Relaxed structures from a DFT study of C2H6 adsorbed on Rh(211)

They can include metastable forms and reference structures, such as a clean host or a free molecule. Learned potentials proposed many of the starting structures, and made any amorphous part.

A slab (C2H6Rh72), relaxed in rev-vdW-DF2 with the first 36 atoms held:
80
Lattice="10.4379 0 0 -2.0876 10.227 0 0 0 25" pbc="T T F"
Rh 9.394 0.852 6
Rh 7.307 2.557 6
Rh 5.219 4.261 6
Rh 3.131 5.966 6
Rh 1.044 7.67 6
Rh -1.044 9.375 6
Rh 3.479 0 6.778
Rh 1.392 1.704 6.778
Rh -0.696 3.409 6.778
Rh 7.654 5.114 6.778
Rh 5.567 6.818 6.778
Rh 3.479 8.523 6.778
Rh 5.915 0.852 7.556
Rh 3.827 2.557 7.556
Rh 1.74 4.261 7.556
Rh -0.348 5.966 7.556
Rh 8.002 7.67 7.556
Rh 5.915 9.375 7.556
Rh 0 0 8.334
Rh 8.35 1.704 8.334
Rh 6.263 3.409 8.334
Rh 4.175 5.114 8.334
Rh 2.088 6.818 8.334
Rh 0 8.523 8.334
Rh 2.436 0.852 9.112
Rh 0.348 2.557 9.112
Rh 8.698 4.261 9.112
Rh 6.611 5.966 9.112
Rh 4.523 7.67 9.112
Rh 2.436 9.375 9.112
Rh 6.959 0 9.89
Rh 4.871 1.704 9.89
Rh 2.783 3.409 9.89
Rh 0.696 5.114 9.89
Rh -1.392 6.818 9.89
Rh 6.959 8.523 9.89
Rh 9.38 0.838 10.657
Rh 7.295 2.543 10.656
Rh 5.208 4.248 10.657
Rh 3.121 5.952 10.657
Rh 1.033 7.656 10.656
Rh -1.055 9.359 10.656
Rh 1.373 1.682 11.393
Rh 9.722 3.386 11.394
Rh 7.633 5.091 11.396
Rh 5.548 6.793 11.396
Rh 3.462 8.498 11.395
Rh 1.374 10.204 11.393
Rh 5.916 0.848 12.176
Rh 3.826 2.556 12.176
Rh 1.738 4.26 12.175
Rh -0.356 5.967 12.18
Rh 7.995 7.67 12.188
Rh 5.921 9.363 12.191
Rh 0.006 0.005 13.03
Rh 8.351 1.702 13.042
Rh 6.261 3.407 13.042
Rh 4.173 5.111 13.044
Rh 2.085 6.817 13.042
Rh 0 8.527 13.036
Rh 2.429 0.845 13.693
Rh 0.342 2.546 13.692
Rh 8.69 4.243 13.691
Rh 6.603 5.952 13.693
Rh 4.508 7.66 13.692
Rh 2.422 9.365 13.692
Rh 4.835 1.661 14.411
Rh 2.747 3.364 14.414
Rh 0.664 5.063 14.41
Rh 9.034 6.764 14.413
Rh 6.924 8.503 14.44
Rh 4.818 10.189 14.409
H 6.769 8.126 16.438
H 7.976 9.528 16.387
H -1.206 7.319 16.542
C 7.579 8.69 16.99
C 8.681 7.734 17.422
H 7.042 9.137 17.84
H 8.288 6.879 17.988
H -0.998 8.246 18.031

A slab (C2H6Rh72), relaxed in rev-vdW-DF2 with the first 36 atoms held:
80
Lattice="10.4379 0 0 -2.0876 10.227 0 0 0 25" pbc="T T F"
Rh 9.394 0.852 6
Rh 7.307 2.557 6
Rh 5.219 4.261 6
Rh 3.131 5.966 6
Rh 1.044 7.67 6
Rh -1.044 9.375 6
Rh 3.479 0 6.778
Rh 1.392 1.704 6.778
Rh -0.696 3.409 6.778
Rh 7.654 5.114 6.778
Rh 5.567 6.818 6.778
Rh 3.479 8.523 6.778
Rh 5.915 0.852 7.556
Rh 3.827 2.557 7.556
Rh 1.74 4.261 7.556
Rh -0.348 5.966 7.556
Rh 8.002 7.67 7.556
Rh 5.915 9.375 7.556
Rh 0 0 8.334
Rh 8.35 1.704 8.334
Rh 6.263 3.409 8.334
Rh 4.175 5.114 8.334
Rh 2.088 6.818 8.334
Rh 0 8.523 8.334
Rh 2.436 0.852 9.112
Rh 0.348 2.557 9.112
Rh 8.698 4.261 9.112
Rh 6.611 5.966 9.112
Rh 4.523 7.67 9.112
Rh 2.436 9.375 9.112
Rh 6.959 0 9.89
Rh 4.871 1.704 9.89
Rh 2.783 3.409 9.89
Rh 0.696 5.114 9.89
Rh -1.392 6.818 9.89
Rh 6.959 8.523 9.89
Rh 9.383 0.839 10.657
Rh 7.295 2.543 10.656
Rh 5.208 4.245 10.657
Rh 3.118 5.952 10.656
Rh 1.032 7.657 10.656
Rh -1.055 9.362 10.657
Rh 1.371 1.681 11.396
Rh 9.724 3.384 11.396
Rh 7.636 5.09 11.394
Rh 5.548 6.795 11.393
Rh 3.461 8.5 11.393
Rh 1.371 10.205 11.395
Rh 5.91 0.853 12.176
Rh 3.815 2.561 12.191
Rh 1.741 4.254 12.188
Rh -0.345 5.958 12.18
Rh 8.001 7.669 12.175
Rh 5.914 9.373 12.176
Rh 8.349 1.703 13.042
Rh 6.26 3.409 13.042
Rh 4.179 5.12 13.03
Rh 2.091 6.819 13.036
Rh -0.001 8.52 13.042
Rh 8.348 10.225 13.044
Rh 2.428 0.836 13.692
Rh 0.336 2.546 13.693
Rh 8.682 4.25 13.691
Rh 6.601 5.958 13.692
Rh 4.517 7.662 13.693
Rh 2.428 9.36 13.692
Rh 4.844 1.645 14.409
Rh 2.771 3.37 14.44
Rh 0.646 5.091 14.413
Rh 9.003 6.776 14.41
Rh 6.922 8.478 14.414
Rh 4.835 10.183 14.411
H 2.425 3.15 16.437
H 3.567 4.605 16.396
H 1.158 5.413 16.53
C 2.816 4.054 16.992
C 1.662 4.95 17.415
H 3.351 3.613 17.847
H 0.893 4.399 17.973
H 2.013 5.793 18.029

A slab (C2H6Rh72), relaxed in rev-vdW-DF2 with the first 36 atoms held:
80
Lattice="10.4379 0 0 -2.0876 10.227 0 0 0 25" pbc="T T F"
Rh 9.394 0.852 6
Rh 7.307 2.557 6
Rh 5.219 4.261 6
Rh 3.131 5.966 6
Rh 1.044 7.67 6
Rh -1.044 9.375 6
Rh 3.479 0 6.778
Rh 1.392 1.704 6.778
Rh -0.696 3.409 6.778
Rh 7.654 5.114 6.778
Rh 5.567 6.818 6.778
Rh 3.479 8.523 6.778
Rh 5.915 0.852 7.556
Rh 3.827 2.557 7.556
Rh 1.74 4.261 7.556
Rh -0.348 5.966 7.556
Rh 8.002 7.67 7.556
Rh 5.915 9.375 7.556
Rh 0 0 8.334
Rh 8.35 1.704 8.334
Rh 6.263 3.409 8.334
Rh 4.175 5.114 8.334
Rh 2.088 6.818 8.334
Rh 0 8.523 8.334
Rh 2.436 0.852 9.112
Rh 0.348 2.557 9.112
Rh 8.698 4.261 9.112
Rh 6.611 5.966 9.112
Rh 4.523 7.67 9.112
Rh 2.436 9.375 9.112
Rh 6.959 0 9.89
Rh 4.871 1.704 9.89
Rh 2.783 3.409 9.89
Rh 0.696 5.114 9.89
Rh -1.392 6.818 9.89
Rh 6.959 8.523 9.89
Rh 9.383 0.839 10.657
Rh 7.296 2.543 10.657
Rh 5.208 4.247 10.656
Rh 3.12 5.949 10.657
Rh 1.031 7.656 10.657
Rh -1.056 9.361 10.656
Rh 1.371 1.682 11.395
Rh 9.721 3.385 11.396
Rh 7.636 5.088 11.396
Rh 5.548 6.794 11.394
Rh 3.461 8.5 11.393
Rh 1.373 10.205 11.393
Rh 5.914 0.851 12.176
Rh 3.823 2.558 12.176
Rh 1.727 4.265 12.191
Rh -0.347 5.959 12.188
Rh 8.005 7.662 12.181
Rh 5.914 9.373 12.175
Rh 8.348 1.702 13.044
Rh 6.261 3.407 13.042
Rh 4.172 5.114 13.042
Rh 2.091 6.824 13.03
Rh 0.004 8.524 13.036
Rh 8.349 10.224 13.042
Rh 2.428 0.837 13.692
Rh 0.341 2.54 13.692
Rh 8.686 4.25 13.693
Rh 6.594 5.954 13.691
Rh 4.513 7.662 13.692
Rh 2.429 9.367 13.693
Rh 4.835 1.66 14.411
Rh 2.757 3.349 14.409
Rh 0.683 5.074 14.44
Rh 8.995 6.795 14.413
Rh 6.915 8.481 14.409
Rh 4.834 10.183 14.414
H 0.314 4.825 16.426
H 1.444 6.289 16.432
H -0.97 7.083 16.535
C 0.687 5.722 17.004
C -0.483 6.602 17.42
H 1.208 5.27 17.861
H 9.177 6.034 17.948
H -0.152 7.432 18.061

A slab (C2H6Rh72), relaxed in rev-vdW-DF2 with the first 36 atoms held:
80
Lattice="10.4379 0 0 -2.0876 10.227 0 0 0 25" pbc="T T F"
Rh 9.394 0.852 6
Rh 7.307 2.557 6
Rh 5.219 4.261 6
Rh 3.131 5.966 6
Rh 1.044 7.67 6
Rh -1.044 9.375 6
Rh 3.479 0 6.778
Rh 1.392 1.704 6.778
Rh -0.696 3.409 6.778
Rh 7.654 5.114 6.778
Rh 5.567 6.818 6.778
Rh 3.479 8.523 6.778
Rh 5.915 0.852 7.556
Rh 3.827 2.557 7.556
Rh 1.74 4.261 7.556
Rh -0.348 5.966 7.556
Rh 8.002 7.67 7.556
Rh 5.915 9.375 7.556
Rh 0 0 8.334
Rh 8.35 1.704 8.334
Rh 6.263 3.409 8.334
Rh 4.175 5.114 8.334
Rh 2.088 6.818 8.334
Rh 0 8.523 8.334
Rh 2.436 0.852 9.112
Rh 0.348 2.557 9.112
Rh 8.698 4.261 9.112
Rh 6.611 5.966 9.112
Rh 4.523 7.67 9.112
Rh 2.436 9.375 9.112
Rh 6.959 0 9.89
Rh 4.871 1.704 9.89
Rh 2.783 3.409 9.89
Rh 0.696 5.114 9.89
Rh -1.392 6.818 9.89
Rh 6.959 8.523 9.89
Rh 9.383 0.839 10.656
Rh 7.295 2.543 10.657
Rh 5.208 4.247 10.657
Rh 3.121 5.951 10.656
Rh 1.032 7.655 10.657
Rh -1.058 9.361 10.657
Rh 1.372 1.681 11.394
Rh 9.721 3.386 11.396
Rh 7.635 5.089 11.396
Rh 5.549 6.793 11.395
Rh 3.461 8.5 11.393
Rh 1.373 10.204 11.393
Rh 5.914 0.851 12.175
Rh 3.826 2.555 12.175
Rh 1.731 4.263 12.18
Rh -0.355 5.965 12.188
Rh 8.009 7.659 12.191
Rh 5.917 9.371 12.176
Rh 8.349 1.702 13.042
Rh 6.261 3.407 13.044
Rh 4.173 5.112 13.042
Rh 2.088 6.822 13.036
Rh 0.006 8.527 13.03
Rh -2.087 10.224 13.042
Rh 2.43 0.841 13.692
Rh 0.34 2.539 13.691
Rh 8.69 4.247 13.693
Rh 6.596 5.955 13.692
Rh 4.51 7.66 13.692
Rh 2.429 9.367 13.693
Rh 4.835 1.66 14.414
Rh 2.751 3.358 14.41
Rh 0.683 5.059 14.413
Rh 9.011 6.798 14.44
Rh 6.905 8.485 14.409
Rh 4.835 10.183 14.411
H 8.845 6.406 16.433
H -0.38 7.802 16.412
H 0.869 5.591 16.549
C -0.786 6.958 17
C 0.308 5.991 17.43
H -1.329 7.395 17.851
H -0.094 5.128 17.975
H 1.06 6.49 18.058

A slab (C2H6Rh72), relaxed in rev-vdW-DF2 with the first 36 atoms held:
80
Lattice="10.4379 0 0 -2.0876 10.227 0 0 0 25" pbc="T T F"
Rh 9.394 0.852 6
Rh 7.307 2.557 6
Rh 5.219 4.261 6
Rh 3.131 5.966 6
Rh 1.044 7.67 6
Rh -1.044 9.375 6
Rh 3.479 0 6.778
Rh 1.392 1.704 6.778
Rh -0.696 3.409 6.778
Rh 7.654 5.114 6.778
Rh 5.567 6.818 6.778
Rh 3.479 8.523 6.778
Rh 5.915 0.852 7.556
Rh 3.827 2.557 7.556
Rh 1.74 4.261 7.556
Rh -0.348 5.966 7.556
Rh 8.002 7.67 7.556
Rh 5.915 9.375 7.556
Rh 0 0 8.334
Rh 8.35 1.704 8.334
Rh 6.263 3.409 8.334
Rh 4.175 5.114 8.334
Rh 2.088 6.818 8.334
Rh 0 8.523 8.334
Rh 2.436 0.852 9.112
Rh 0.348 2.557 9.112
Rh 8.698 4.261 9.112
Rh 6.611 5.966 9.112
Rh 4.523 7.67 9.112
Rh 2.436 9.375 9.112
Rh 6.959 0 9.89
Rh 4.871 1.704 9.89
Rh 2.783 3.409 9.89
Rh 0.696 5.114 9.89
Rh -1.392 6.818 9.89
Rh 6.959 8.523 9.89
Rh 9.38 0.838 10.657
Rh 7.295 2.543 10.656
Rh 5.208 4.248 10.657
Rh 3.121 5.952 10.657
Rh 1.033 7.655 10.656
Rh -1.055 9.359 10.656
Rh 1.373 1.682 11.393
Rh 9.722 3.385 11.394
Rh 7.633 5.091 11.396
Rh 5.548 6.793 11.396
Rh 3.462 8.498 11.395
Rh 1.374 10.204 11.393
Rh 5.917 0.848 12.176
Rh 3.826 2.555 12.175
Rh 1.738 4.26 12.175
Rh -0.356 5.967 12.18
Rh 7.995 7.669 12.188
Rh 5.921 9.363 12.191
Rh 0.006 0.004 13.03
Rh 8.351 1.701 13.042
Rh 6.261 3.407 13.042
Rh 4.173 5.111 13.044
Rh 2.085 6.816 13.042
Rh 0 8.526 13.036
Rh 2.429 0.845 13.693
Rh 0.342 2.546 13.692
Rh 8.69 4.243 13.691
Rh 6.603 5.951 13.693
Rh 4.508 7.66 13.692
Rh 2.422 9.365 13.692
Rh 4.835 1.661 14.411
Rh 2.747 3.364 14.414
Rh 0.664 5.062 14.41
Rh 9.034 6.763 14.413
Rh 6.923 8.502 14.44
Rh 4.818 10.189 14.409
H 6.758 8.098 16.433
H 7.973 9.492 16.415
H -1.219 7.276 16.54
C 7.568 8.646 17
C 8.661 7.677 17.423
H 7.028 9.081 17.854
H 8.26 6.813 17.969
H -1.02 8.174 18.049
